Relaxed crystal structures

NH4ReO4 (I41/a), relaxed in PBE:
{"group": "I4_1/a", "origin": 2, "cell": {"a": 6.447, "c": 11.985}, "sites": [["N", "4a", 0, 0.25, 0.125], ["H", "16f", 0.0364, 0.1248, 0.176], ["Re", "4b", 0, 0.25, 0.625], ["O", "16f", 0.1016, 0.4462, 0.7087]]}

OH3Br (R3m), relaxed in PBE:
{"group": "R3m", "cell": {"a": 4.967, "c": 11.828}, "sites": [["Br", "3a", 0, 0, 0], ["O", "3a", 0, 0, 0.4338], ["H", "9b", -0.1118, 0.1118, 0.4029]]}

KOH (I4/m), relaxed in PBE:
{"group": "I4/m", "cell": {"a": 6.659, "c": 7.408}, "sites": [["K", "4d", 0, 0.5, 0.25], ["K", "4e", 0, 0, 0.2901], ["O", "8h", 0.2698, 0.19, 0], ["H", "8h", 0.1264, 0.2225, 0]]}

Ba(OH)2 (P212121), relaxed in PBE:
{"group": "P2_12_12_1", "cell": {"a": 6.902, "b": 4.496, "c": 8.468}, "sites": [["Ba", "4a", 0.2551, 0.3985, 0.3359], ["O", "4a", 0.1527, 0.1309, 0.642], ["O", "4a", 0.0368, 0.2649, 0.0867], ["H", "4a", 0.2722, 0.0258, 0.6116], ["H", "4a", -0.0405, 0.3725, 1.0073]]}

RbOH·H2O (Cmc21), relaxed in PBE:
{"group": "Cmc2_1", "cell": {"a": 4.224, "b": 11.525, "c": 6.089}, "sites": [["Rb", "4a", 0, 0.1522, 0], ["O", "4a", 0, 0.162, 0.5082], ["O", "4a", 0, 0.531, 0.4365], ["H", "8b", 0.193, 0.1098, 0.4801], ["H", "4a", 0, 0.5126, 0.2798]]}
